Relaxed structures from a DFT study of interstitial N at the coincidence interface of tetragonal MoSi2(110) with N-terminated TiN(111)

They can include metastable forms and reference structures, such as a clean host or a free molecule. Learned potentials proposed many of the starting structures, and made any amorphous part.

A periodic cell (Mo26N37Si52Ti27), relaxed in r2SCAN with the first 30 atoms held:
142
Lattice="9.0347 0 0 4.4959 7.8367 0 1.022 0.5919 23.6454" pbc="T T T"
Ti 1.481 0.875 19.153
Ti 4.508 0.895 19.246
Ti 7.517 0.874 19.198
Ti 2.994 3.488 19.2
Ti 5.972 3.499 19.177
Ti 9.009 3.476 19.153
Ti 4.486 6.066 19.177
Ti 10.533 6.091 19.246
Ti 7.482 6.087 19.255
N 4.514 2.606 20.216
N 9.011 5.101 20.225
N 6.029 5.245 20.211
N 12.02 5.245 20.216
N 7.388 7.903 20.225
N 10.524 2.616 20.314
N 10.594 7.89 20.313
N 7.52 2.629 20.369
N 13.536 7.84 20.369
Mo 9.047 1.76 21.849
Si 6.799 3.035 22.034
Si 11.227 3.023 22.005
Si 9.047 4.551 21.963
Si 13.53 7.013 22.034
Si 6.929 8.209 21.963
Si 11.17 8.223 22.036
Mo 4.515 1.828 22.251
Mo 6.718 5.645 22.257
Mo 11.346 5.633 22.251
Si 4.536 4.381 22.397
Si 8.975 6.952 22.472
Si 6.913 0.524 0.708
Si 9.101 1.792 0.654
Mo 6.879 3.105 0.745
Mo 4.596 7.048 0.744
Si 2.357 0.536 0.766
Si 4.62 1.803 0.769
Mo 2.341 3.109 0.818
Si 4.634 4.438 0.82
Si 9.152 4.405 0.766
Si 11.377 5.736 0.768
Mo 9.145 7.05 0.816
Si 6.839 5.715 0.859
Mo 3.496 1.154 3.042
Mo 8.013 1.161 3.018
Si 5.772 2.471 3.01
Si 10.269 2.468 3.03
Si 3.458 3.756 3.034
Si 7.992 3.754 3.017
Mo 5.738 5.076 3.042
Mo 10.255 5.083 3.04
Si 8.02 6.397 3.042
Si 12.53 6.402 3.01
Si 5.713 7.689 3.017
Si 10.253 7.69 3.041
Si 2.374 0.516 5.291
Si 6.91 0.521 5.287
Si 4.608 1.806 5.287
Si 9.126 1.804 5.293
Mo 2.351 3.118 5.292
Mo 6.882 3.112 5.292
Si 4.622 4.428 5.288
Si 9.144 4.428 5.283
Si 6.858 5.723 5.284
Si 11.376 5.723 5.29
Mo 4.605 7.042 5.292
Mo 9.132 7.039 5.292
Mo 3.478 1.165 7.543
Mo 5.745 5.071 7.521
Si 8.007 6.392 7.52
Si 12.538 6.386 7.547
Si 10.264 7.709 7.525
Mo 8.022 1.168 7.597
Si 5.753 2.482 7.554
Si 10.26 2.463 7.595
Si 3.462 3.742 7.552
Si 8.005 3.776 7.572
Mo 10.266 5.065 7.551
Si 5.738 7.684 7.583
Si 4.635 4.413 9.732
Si 11.446 5.563 9.718
Si 6.876 5.768 9.725
Mo 9.155 7.074 9.669
Si 2.447 0.401 9.846
Si 6.791 0.715 9.799
Si 4.572 1.793 9.803
Mo 2.381 3.108 9.836
Mo 6.821 3.202 9.796
Mo 4.633 6.951 9.778
Si 9.076 4.561 9.866
Si 9.103 1.801 9.972
N 11.402 7.034 10.625
Mo 1.377 0.939 12
Mo 9.032 3.376 12.023
Si 9.037 7.06 12.138
Si 3.064 3.508 12.154
Si 6.076 3.499 12.154
Si 4.572 6.103 12.167
N 4.549 2.814 12.962
N 5.894 5.147 13.012
N 12.236 5.145 12.96
N 7.361 2.711 13.131
N 10.742 2.73 13.108
N 9.021 5.382 13.064
N 13.523 7.636 13.102
N 7.603 7.808 13.072
N 10.342 7.784 13.211
Ti 9.014 1.742 14.13
Ti 5.999 1.651 14.249
Ti 11.925 7.015 14.219
Ti 3.039 1.682 14.323
Ti 7.597 4.43 14.279
Ti 10.476 4.426 14.289
Ti 6.089 7.015 14.294
Ti 4.517 4.361 14.472
Ti 8.978 6.941 14.54
N 7.517 0.871 15.436
N 1.49 0.882 15.471
N 3.003 3.494 15.521
N 6.009 3.491 15.528
N 9.023 3.482 15.469
N 4.495 6.099 15.519
N 10.547 6.089 15.543
N 4.511 0.904 15.551
N 7.474 6.085 15.579
Ti 7.498 2.607 16.677
Ti 10.538 2.623 16.662
Ti 6.031 5.247 16.731
Ti 12.018 5.229 16.745
Ti 13.503 7.831 16.673
Ti 4.502 2.614 16.759
Ti 9.017 5.243 16.76
Ti 7.512 7.84 16.763
Ti 10.491 7.833 16.751
N 6.034 1.745 17.948
N 9.008 1.738 17.928
N 2.985 1.752 17.943
N 7.515 4.338 17.935
N 10.519 4.345 17.94
N 5.98 6.986 17.935
N 12.029 6.989 17.945
N 4.494 4.359 17.966
N 9.009 6.97 18.006

A slab (Mo26N37Si52Ti27, net moment 1 μB), relaxed in r2SCAN with the first 30 atoms held:
142
Lattice="9.0347 0 0 4.4959 7.8367 0 0 0 35.65" pbc="T T F"
Ti 1.481 0.875 12.351
Ti 4.508 0.895 12.445
Ti 7.517 0.874 12.396
Ti 2.994 3.488 12.399
Ti 5.972 3.499 12.375
Ti 9.009 3.476 12.351
Ti 4.486 6.066 12.375
Ti 10.533 6.091 12.445
Ti 7.482 6.087 12.453
N 2.892 0.066 13.424
N 4.514 2.606 13.414
N 9.011 5.101 13.424
N 6.029 5.245 13.409
N 12.02 5.245 13.414
N 6.098 0.053 13.511
N 10.524 2.616 13.512
N 0.005 0.003 13.567
N 7.52 2.629 13.567
Mo 9.047 1.76 15.047
Si 2.433 0.372 15.161
Si 6.674 0.386 15.235
Si 2.192 3.023 15.203
Si 6.799 3.035 15.232
Si 9.047 4.551 15.161
Si 4.495 7.013 15.232
Mo 4.515 1.828 15.449
Mo 11.346 5.633 15.449
Mo 6.718 5.645 15.455
Si 4.536 4.381 15.595
Si 8.975 6.952 15.67
N 2.998 0.001 6.501
N 6.01 0.002 6.505
N 9.02 0.001 6.502
N 4.497 2.613 6.504
N 7.507 2.613 6.502
N 10.519 2.613 6.5
N 5.995 5.226 6.502
N 9.007 5.226 6.501
N 12.018 5.227 6.504
Ti 2.991 1.741 7.242
Ti 6 1.741 7.247
Ti 9.014 1.741 7.234
Ti 4.49 4.354 7.247
Ti 7.501 4.354 7.242
Ti 10.512 4.355 7.242
Ti 5.989 6.966 7.242
Ti 9 6.966 7.247
Ti 12.01 6.965 7.247
N 1.497 0.873 8.787
N 4.506 0.868 8.789
N 7.514 0.873 8.792
N 2.989 3.485 8.782
N 6.004 3.486 8.78
N 9.016 3.49 8.787
N 4.491 6.099 8.78
N 7.51 6.104 8.783
N 10.509 6.103 8.789
Ti 3.012 0.008 9.9
Ti 6.017 0.006 9.921
Ti 9.022 0 9.893
Ti 4.508 2.617 9.909
Ti 7.507 2.615 9.893
Ti 10.533 2.622 9.878
Ti 6.01 5.234 9.899
Ti 9.019 5.235 9.9
Ti 12.027 5.234 9.909
N 2.994 1.748 11.124
N 6.013 1.745 11.139
N 9.014 1.741 11.129
N 7.512 4.358 11.121
N 10.519 4.354 11.124
N 5.997 6.973 11.121
N 12.019 6.974 11.139
N 4.494 4.357 11.151
N 9.01 6.972 11.154
Si 10.125 2.385 17.503
Si 3.377 1.129 17.614
Si 7.934 1.116 17.56
Si 5.643 2.397 17.617
Mo 7.9 3.699 17.587
Si 10.172 4.994 17.614
Si 12.4 6.328 17.616
Mo 5.618 7.638 17.587
Mo 3.364 3.702 17.665
Si 5.654 5.028 17.668
Si 7.862 6.307 17.709
Mo 10.166 7.642 17.658
Si 2.242 0.446 19.871
Si 6.778 0.447 19.894
Mo 4.517 1.747 19.886
Mo 9.034 1.753 19.866
Si 2.255 3.059 19.881
Si 6.791 3.063 19.858
Si 4.482 4.35 19.888
Si 9.013 4.347 19.873
Mo 6.76 5.669 19.889
Mo 11.275 5.675 19.887
Si 4.515 6.992 19.856
Si 9.038 6.989 19.896
Si 7.924 1.112 22.145
Si 5.635 2.402 22.132
Si 10.148 2.399 22.148
Mo 3.376 3.708 22.139
Mo 7.897 3.708 22.14
Si 10.164 5.019 22.146
Si 7.876 6.313 22.14
Si 12.398 6.315 22.132
Mo 5.627 7.63 22.132
Mo 10.149 7.633 22.14
Si 3.402 1.112 22.156
Si 5.638 5.016 22.16
Si 2.235 0.432 24.383
Si 6.782 0.467 24.401
Mo 4.516 1.761 24.39
Mo 9.04 1.763 24.42
Si 6.766 3.065 24.443
Si 4.484 4.347 24.427
Si 8.989 4.347 24.422
Mo 6.754 5.658 24.387
Mo 11.279 5.674 24.387
Si 4.505 6.978 24.395
Si 9.039 6.973 24.383
Si 2.256 3.064 24.466
Si 3.473 0.923 26.478
Si 5.613 5.038 26.634
Si 10.152 5.038 26.59
Si 12.424 6.337 26.645
Mo 5.649 7.595 26.591
Mo 10.181 7.608 26.562
Si 7.892 1.085 26.688
Mo 3.357 3.743 26.665
Mo 7.865 3.722 26.657
Si 7.913 6.291 26.705
Si 10.05 2.312 26.812
Si 5.655 2.365 27.03
N 4.459 2.737 28.35
Mo 2.694 1.706 28.554
Si 10.148 6.327 28.638
Mo 10.171 3.905 28.759
Si 7.891 5.04 28.841
Si 6.66 7.024 28.765
Si 3.751 4.135 29.205

A slab (Mo26N37Si52Ti27, net moment 1.1 μB), relaxed in r2SCAN with the first 30 atoms held:
142
Lattice="9.0347 0 0 4.4959 7.8367 0 0 0 35.65" pbc="T T F"
Ti 1.481 0.875 12.351
Ti 4.508 0.895 12.445
Ti 7.517 0.874 12.396
Ti 2.994 3.488 12.399
Ti 5.972 3.499 12.375
Ti 9.009 3.476 12.351
Ti 4.486 6.066 12.375
Ti 10.533 6.091 12.445
Ti 7.482 6.087 12.453
N 2.892 0.066 13.424
N 4.514 2.606 13.414
N 9.011 5.101 13.424
N 6.029 5.245 13.409
N 12.02 5.245 13.414
N 6.098 0.053 13.511
N 10.524 2.616 13.512
N 0.005 0.003 13.567
N 7.52 2.629 13.567
Mo 9.047 1.76 15.047
Si 2.433 0.372 15.161
Si 6.674 0.386 15.235
Si 2.192 3.023 15.203
Si 6.799 3.035 15.232
Si 9.047 4.551 15.161
Si 4.495 7.013 15.232
Mo 4.515 1.828 15.449
Mo 11.346 5.633 15.449
Mo 6.718 5.645 15.455
Si 4.536 4.381 15.595
Si 8.975 6.952 15.67
N 2.998 0.001 6.501
N 6.01 0.002 6.505
N 9.02 0.001 6.502
N 4.497 2.613 6.504
N 7.507 2.613 6.502
N 10.519 2.613 6.5
N 5.995 5.226 6.502
N 9.007 5.226 6.501
N 12.018 5.227 6.504
Ti 2.991 1.741 7.241
Ti 6 1.741 7.247
Ti 9.014 1.741 7.234
Ti 4.49 4.354 7.247
Ti 7.501 4.354 7.242
Ti 10.512 4.355 7.242
Ti 5.989 6.966 7.242
Ti 9 6.966 7.247
Ti 12.01 6.965 7.247
N 1.497 0.873 8.787
N 4.506 0.868 8.789
N 7.514 0.873 8.792
N 2.989 3.485 8.782
N 6.004 3.486 8.78
N 9.016 3.49 8.787
N 4.491 6.099 8.78
N 7.51 6.103 8.783
N 10.509 6.103 8.789
Ti 3.012 0.008 9.9
Ti 6.017 0.006 9.921
Ti 9.022 0 9.893
Ti 4.508 2.616 9.909
Ti 7.507 2.615 9.893
Ti 10.533 2.622 9.878
Ti 6.01 5.234 9.898
Ti 9.019 5.235 9.9
Ti 12.026 5.234 9.909
N 2.994 1.748 11.124
N 6.013 1.745 11.138
N 9.014 1.741 11.129
N 7.512 4.358 11.121
N 10.519 4.354 11.124
N 5.997 6.973 11.121
N 12.019 6.974 11.138
N 4.494 4.357 11.15
N 9.01 6.972 11.154
Si 10.126 2.385 17.502
Si 3.377 1.128 17.615
Si 7.934 1.116 17.56
Si 5.643 2.397 17.616
Mo 7.901 3.699 17.586
Si 10.173 4.994 17.616
Si 12.4 6.328 17.617
Mo 5.619 7.638 17.585
Mo 3.365 3.702 17.664
Si 5.654 5.028 17.669
Si 7.863 6.307 17.71
Mo 10.166 7.642 17.656
Si 2.24 0.444 19.869
Si 6.776 0.445 19.892
Mo 4.518 1.746 19.885
Mo 9.034 1.752 19.86
Si 2.257 3.061 19.884
Si 6.79 3.064 19.859
Si 9.016 4.349 19.871
Si 4.484 4.351 19.889
Mo 6.761 5.669 19.89
Mo 11.276 5.675 19.886
Si 4.515 6.99 19.859
Si 9.037 6.987 19.9
Si 3.397 1.106 22.136
Si 7.919 1.104 22.127
Si 5.633 2.404 22.138
Si 10.148 2.397 22.138
Mo 3.38 3.71 22.141
Mo 7.898 3.707 22.13
Si 12.403 6.313 22.139
Mo 5.625 7.633 22.131
Mo 10.15 7.629 22.141
Si 5.64 5.02 22.168
Si 10.169 5.024 22.156
Si 7.875 6.315 22.162
Si 2.255 0.434 24.401
Si 6.794 0.442 24.401
Mo 4.518 1.755 24.383
Mo 9.02 1.759 24.381
Si 2.251 3.055 24.412
Si 6.763 3.07 24.403
Si 8.986 4.356 24.403
Mo 6.768 5.671 24.385
Mo 11.285 5.67 24.414
Si 4.522 6.964 24.419
Si 9.041 6.986 24.402
Si 4.502 4.378 24.488
Si 3.521 1.041 26.619
Si 10.093 2.319 26.625
Si 5.622 2.425 26.629
Mo 3.333 3.615 26.626
Mo 7.843 3.752 26.638
Si 10.128 5.053 26.552
Mo 5.683 7.638 26.584
Mo 10.196 7.62 26.601
Si 7.913 1.132 26.701
Si 7.907 6.343 26.705
Si 12.45 6.45 26.829
Si 5.598 5.079 26.958
N 4.072 5.19 28.008
Mo 2.416 1.754 28.638
Mo 9.874 3.787 28.619
Si 9.94 6.275 28.65
Si 6.669 7.098 28.819
Si 7.722 5.062 28.867
Si 3.22 4.133 29.151

A slab (Mo26N37Si52Ti27, net moment 0.7 μB), relaxed in r2SCAN with the first 30 atoms held:
142
Lattice="9.0347 0 0 4.4959 7.8367 0 0 0 35.65" pbc="T T F"
Ti 1.481 0.875 12.351
Ti 4.508 0.895 12.445
Ti 7.517 0.874 12.396
Ti 2.994 3.488 12.399
Ti 5.972 3.499 12.375
Ti 9.009 3.476 12.351
Ti 4.486 6.066 12.375
Ti 10.533 6.091 12.445
Ti 7.482 6.087 12.453
N 2.892 0.066 13.424
N 4.514 2.606 13.414
N 9.011 5.101 13.424
N 6.029 5.245 13.409
N 12.02 5.245 13.414
N 6.098 0.053 13.511
N 10.524 2.616 13.512
N 0.005 0.003 13.567
N 7.52 2.629 13.567
Mo 9.047 1.76 15.047
Si 2.433 0.372 15.161
Si 6.674 0.386 15.235
Si 2.192 3.023 15.203
Si 6.799 3.035 15.232
Si 9.047 4.551 15.161
Si 4.495 7.013 15.232
Mo 4.515 1.828 15.449
Mo 11.346 5.633 15.449
Mo 6.718 5.645 15.455
Si 4.536 4.381 15.595
Si 8.975 6.952 15.67
N 2.998 0.001 6.501
N 6.01 0.002 6.505
N 9.02 0.001 6.502
N 4.497 2.613 6.504
N 7.507 2.613 6.502
N 10.519 2.613 6.5
N 5.995 5.226 6.502
N 9.007 5.226 6.501
N 12.018 5.227 6.504
Ti 2.991 1.741 7.242
Ti 6 1.741 7.247
Ti 9.014 1.741 7.234
Ti 4.49 4.354 7.247
Ti 7.501 4.354 7.242
Ti 10.512 4.355 7.242
Ti 5.989 6.966 7.242
Ti 9 6.966 7.247
Ti 12.01 6.965 7.247
N 1.497 0.873 8.787
N 4.506 0.868 8.789
N 7.514 0.873 8.792
N 2.989 3.485 8.783
N 6.004 3.486 8.78
N 9.016 3.49 8.787
N 4.491 6.099 8.78
N 7.51 6.104 8.783
N 10.509 6.103 8.789
Ti 3.012 0.008 9.9
Ti 6.017 0.006 9.92
Ti 9.022 0 9.893
Ti 4.508 2.617 9.909
Ti 7.507 2.615 9.893
Ti 10.533 2.622 9.878
Ti 6.01 5.234 9.899
Ti 9.019 5.235 9.899
Ti 12.027 5.234 9.91
N 2.994 1.747 11.124
N 6.013 1.745 11.139
N 9.014 1.742 11.129
N 7.511 4.358 11.121
N 10.519 4.354 11.124
N 5.997 6.973 11.121
N 12.019 6.974 11.139
N 4.494 4.357 11.151
N 9.01 6.972 11.155
Si 10.125 2.385 17.498
Si 3.378 1.129 17.614
Si 7.934 1.116 17.557
Si 5.643 2.396 17.615
Mo 7.9 3.699 17.59
Si 10.174 4.995 17.614
Si 12.4 6.328 17.616
Mo 5.618 7.639 17.59
Mo 3.365 3.703 17.667
Si 5.655 5.029 17.668
Si 7.862 6.307 17.709
Mo 10.166 7.641 17.659
Si 2.241 0.446 19.865
Si 6.776 0.445 19.889
Mo 4.519 1.745 19.89
Mo 9.034 1.753 19.868
Si 2.258 3.061 19.882
Si 6.79 3.063 19.857
Si 9.015 4.348 19.868
Si 4.483 4.35 19.888
Mo 6.76 5.669 19.894
Mo 11.276 5.676 19.891
Si 4.516 6.992 19.858
Si 9.037 6.988 19.898
Si 3.4 1.109 22.139
Si 7.919 1.108 22.122
Si 5.631 2.402 22.143
Si 10.149 2.4 22.14
Mo 3.381 3.711 22.147
Mo 7.897 3.708 22.137
Si 10.165 5.022 22.145
Si 12.397 6.312 22.137
Mo 5.627 7.633 22.136
Si 5.645 5.021 22.165
Si 7.874 6.316 22.157
Mo 10.147 7.63 22.152
Si 2.266 0.436 24.41
Si 6.776 0.432 24.4
Mo 9.025 1.748 24.388
Mo 4.51 1.771 24.408
Si 2.267 3.067 24.435
Si 6.773 3.072 24.4
Si 9.004 4.362 24.402
Mo 6.765 5.672 24.407
Mo 11.284 5.653 24.415
Si 4.528 6.972 24.373
Si 9.028 6.988 24.41
Si 4.493 4.37 24.452
Si 10.145 2.352 26.579
Si 5.561 2.605 26.61
Mo 7.897 3.73 26.573
Si 10.057 5.12 26.622
Si 12.468 6.329 26.636
Mo 5.669 7.61 26.572
Mo 10.206 7.646 26.555
Si 3.499 1.026 26.669
Si 8.038 0.95 26.652
Mo 3.352 3.724 26.744
Si 7.94 6.356 26.787
Si 5.689 5.067 26.855
N 6.694 1.643 27.496
Mo 2.213 1.556 28.669
Mo 9.95 3.699 28.659
Si 11.395 5.677 28.683
Si 7.714 4.896 28.84
Si 6.516 6.827 28.845
Si 3.45 3.592 29.26

A slab (Mo26N37Si52Ti27, net moment 1 μB), relaxed in r2SCAN with the first 30 atoms held:
142
Lattice="9.0347 0 0 4.4959 7.8367 0 0 0 35.65" pbc="T T F"
Ti 1.481 0.875 12.351
Ti 4.508 0.895 12.445
Ti 7.517 0.874 12.396
Ti 2.994 3.488 12.399
Ti 5.972 3.499 12.375
Ti 9.009 3.476 12.351
Ti 4.486 6.066 12.375
Ti 10.533 6.091 12.445
Ti 7.482 6.087 12.453
N 2.892 0.066 13.424
N 4.514 2.606 13.414
N 9.011 5.101 13.424
N 6.029 5.245 13.409
N 12.02 5.245 13.414
N 6.098 0.053 13.511
N 10.524 2.616 13.512
N 0.005 0.003 13.567
N 7.52 2.629 13.567
Mo 9.047 1.76 15.047
Si 2.433 0.372 15.161
Si 6.674 0.386 15.235
Si 2.192 3.023 15.203
Si 6.799 3.035 15.232
Si 9.047 4.551 15.161
Si 4.495 7.013 15.232
Mo 4.515 1.828 15.449
Mo 11.346 5.633 15.449
Mo 6.718 5.645 15.455
Si 4.536 4.381 15.595
Si 8.975 6.952 15.67
N 10.498 7.833 4.335
N 10.483 7.824 5.428
N 4.534 2.588 6.519
N 7.472 2.587 6.515
N 10.52 2.614 6.502
N 5.998 5.228 6.463
N 9.015 5.274 6.516
N 12.015 5.272 6.519
N 7.539 7.822 6.516
N 13.476 7.82 6.515
Ti 9.007 1.737 7.244
Ti 4.495 4.357 7.231
Ti 7.503 4.358 7.225
Ti 5.992 6.966 7.225
Ti 2.998 1.74 7.255
Ti 10.514 4.361 7.255
Ti 6.001 1.927 7.507
Ti 8.851 6.88 7.503
Ti 12.171 6.873 7.507
N 4.531 0.856 8.744
N 7.493 0.86 8.743
N 6.002 3.49 8.721
N 4.493 6.095 8.721
N 7.505 6.101 8.724
N 10.511 6.13 8.743
N 1.5 0.877 8.777
N 2.987 3.484 8.774
N 9.02 3.491 8.777
Ti 3.013 0.044 9.94
Ti 9.023 0.047 9.933
Ti 4.475 2.595 9.942
Ti 7.549 2.592 9.934
Ti 10.527 2.618 9.879
Ti 6.013 5.236 9.879
Ti 9.052 5.218 9.94
Ti 11.992 5.216 9.943
Ti 6.017 0.006 9.951
N 6.011 1.75 11.141
N 9.022 1.746 11.146
N 2.987 1.752 11.141
N 10.52 4.346 11.141
N 7.499 4.365 11.12
N 5.997 6.959 11.12
N 12.023 6.97 11.141
N 4.505 4.363 11.152
N 9.01 6.972 11.154
Si 10.126 2.385 17.499
Si 3.378 1.129 17.614
Si 7.935 1.116 17.556
Si 5.643 2.396 17.616
Mo 7.9 3.699 17.588
Si 10.174 4.995 17.614
Si 12.4 6.329 17.616
Mo 5.619 7.638 17.589
Mo 3.366 3.703 17.667
Si 5.654 5.029 17.67
Si 7.862 6.308 17.71
Mo 10.166 7.642 17.657
Si 2.242 0.445 19.867
Si 6.775 0.445 19.89
Mo 4.518 1.745 19.889
Mo 9.034 1.753 19.866
Si 2.258 3.062 19.883
Si 6.789 3.064 19.857
Si 9.014 4.349 19.867
Si 4.484 4.35 19.89
Mo 6.76 5.67 19.892
Mo 11.276 5.676 19.887
Si 4.517 6.992 19.859
Si 9.036 6.988 19.901
Si 3.398 1.109 22.144
Si 7.917 1.107 22.121
Si 5.632 2.402 22.143
Si 10.152 2.399 22.141
Mo 3.382 3.712 22.144
Mo 7.894 3.713 22.131
Si 10.166 5.024 22.138
Si 12.4 6.315 22.135
Mo 5.63 7.627 22.137
Mo 10.146 7.63 22.148
Si 5.643 5.021 22.17
Si 7.873 6.315 22.165
Si 2.266 0.437 24.423
Si 6.777 0.446 24.413
Mo 4.509 1.769 24.402
Mo 9.027 1.761 24.364
Si 2.273 3.071 24.437
Si 6.765 3.068 24.403
Si 8.996 4.351 24.38
Mo 6.763 5.666 24.432
Mo 11.287 5.658 24.397
Si 4.518 6.982 24.378
Si 9.035 6.992 24.413
Si 4.497 4.363 24.473
Si 10.064 5.107 26.538
Si 10.14 2.291 26.556
Mo 7.921 3.698 26.611
Si 12.47 6.352 26.62
Mo 5.634 7.616 26.567
Mo 10.197 7.624 26.568
Si 3.546 1.064 26.707
Si 7.92 1.098 26.677
Si 5.644 2.411 26.657
Mo 3.339 3.752 26.739
Si 7.896 6.392 26.794
Si 5.643 5.016 26.902
Mo 9.809 3.694 28.551
Si 11.117 5.816 28.617
Mo 2.208 1.605 28.662
Si 7.641 4.937 28.84
Si 6.437 6.866 28.82
Si 3.274 3.786 29.266

A slab (Mo26N37Si52Ti27), relaxed in r2SCAN with the first 30 atoms held:
142
Lattice="9.0347 0 0 4.4959 7.8367 0 0 0 35.65" pbc="T T F"
Ti 1.481 0.875 12.351
Ti 4.508 0.895 12.445
Ti 7.517 0.874 12.396
Ti 2.994 3.488 12.399
Ti 5.972 3.499 12.375
Ti 9.009 3.476 12.351
Ti 4.486 6.066 12.375
Ti 10.533 6.091 12.445
Ti 7.482 6.087 12.453
N 2.892 0.066 13.424
N 4.514 2.606 13.414
N 9.011 5.101 13.424
N 6.029 5.245 13.409
N 12.02 5.245 13.414
N 6.098 0.053 13.511
N 10.524 2.616 13.512
N 0.005 0.003 13.567
N 7.52 2.629 13.567
Mo 9.047 1.76 15.047
Si 2.433 0.372 15.161
Si 6.674 0.386 15.235
Si 2.192 3.023 15.203
Si 6.799 3.035 15.232
Si 9.047 4.551 15.161
Si 4.495 7.013 15.232
Mo 4.515 1.828 15.449
Mo 11.346 5.633 15.449
Mo 6.718 5.645 15.455
Si 4.536 4.381 15.595
Si 8.975 6.952 15.67
N 2.998 0.001 6.501
N 6.01 0.002 6.505
N 9.02 0.001 6.502
N 4.497 2.613 6.504
N 7.507 2.613 6.502
N 10.519 2.613 6.5
N 5.995 5.226 6.502
N 9.007 5.226 6.501
N 12.018 5.227 6.504
Ti 2.991 1.741 7.241
Ti 6 1.741 7.247
Ti 9.014 1.741 7.234
Ti 4.49 4.354 7.247
Ti 7.501 4.354 7.242
Ti 10.512 4.355 7.241
Ti 5.989 6.966 7.242
Ti 9 6.966 7.247
Ti 12.01 6.965 7.247
N 1.497 0.873 8.787
N 4.506 0.868 8.789
N 7.514 0.873 8.792
N 2.989 3.485 8.782
N 6.004 3.486 8.78
N 9.016 3.49 8.787
N 4.491 6.099 8.78
N 7.51 6.104 8.783
N 10.509 6.103 8.789
Ti 3.012 0.008 9.9
Ti 6.017 0.006 9.921
Ti 9.022 0 9.893
Ti 4.508 2.617 9.909
Ti 7.507 2.615 9.893
Ti 10.534 2.622 9.878
Ti 6.01 5.234 9.899
Ti 9.019 5.235 9.899
Ti 12.027 5.234 9.909
N 2.994 1.748 11.124
N 6.013 1.745 11.138
N 9.014 1.741 11.128
N 7.511 4.358 11.121
N 10.519 4.354 11.124
N 5.997 6.973 11.121
N 12.019 6.974 11.138
N 4.494 4.357 11.151
N 9.01 6.972 11.154
Si 10.125 2.386 17.501
Si 3.378 1.129 17.615
Si 7.935 1.117 17.558
Si 5.642 2.396 17.616
Mo 7.9 3.699 17.588
Si 10.174 4.995 17.615
Si 12.399 6.328 17.616
Mo 5.618 7.639 17.589
Mo 3.365 3.703 17.667
Si 5.653 5.028 17.669
Si 7.861 6.307 17.709
Mo 10.166 7.642 17.657
Si 2.24 0.446 19.872
Si 6.777 0.447 19.889
Mo 4.519 1.745 19.89
Mo 9.036 1.755 19.866
Si 2.257 3.062 19.884
Si 6.791 3.065 19.857
Si 4.481 4.349 19.892
Si 9.015 4.349 19.872
Mo 6.759 5.669 19.89
Mo 11.275 5.678 19.89
Si 4.516 6.993 19.857
Si 9.037 6.989 19.893
Si 3.397 1.112 22.147
Si 7.926 1.113 22.125
Si 5.631 2.405 22.137
Si 10.153 2.403 22.148
Mo 3.377 3.71 22.148
Mo 7.897 3.713 22.139
Si 10.168 5.021 22.147
Si 7.872 6.314 22.144
Si 12.401 6.315 22.136
Mo 5.628 7.63 22.138
Mo 10.149 7.632 22.146
Si 5.637 5.019 22.163
Si 2.237 0.429 24.405
Si 6.793 0.457 24.363
Mo 4.504 1.776 24.413
Mo 9.04 1.757 24.388
Si 6.772 3.064 24.42
Si 8.997 4.355 24.405
Mo 6.746 5.662 24.402
Mo 11.295 5.65 24.412
Si 4.505 6.977 24.419
Si 9.032 6.986 24.375
Si 2.259 3.063 24.501
Si 4.489 4.354 24.451
Mo 10.18 7.651 26.517
Si 3.471 1.009 26.58
Si 7.906 1.101 26.626
Mo 7.882 3.746 26.62
Si 10.118 5.138 26.58
Mo 5.648 7.6 26.62
Si 10.007 2.317 26.729
Si 5.656 2.415 26.712
Si 5.614 5.006 26.725
Si 7.867 6.311 26.67
Si 12.422 6.332 26.708
Mo 3.348 3.695 26.802
Mo 2.401 1.61 28.633
Mo 10.099 3.91 28.632
Si 4.574 0.519 28.766
N 2.993 3.491 28.8
Si 7.866 5.009 28.825
Si 10.224 6.338 28.767
Si 6.738 6.963 28.826
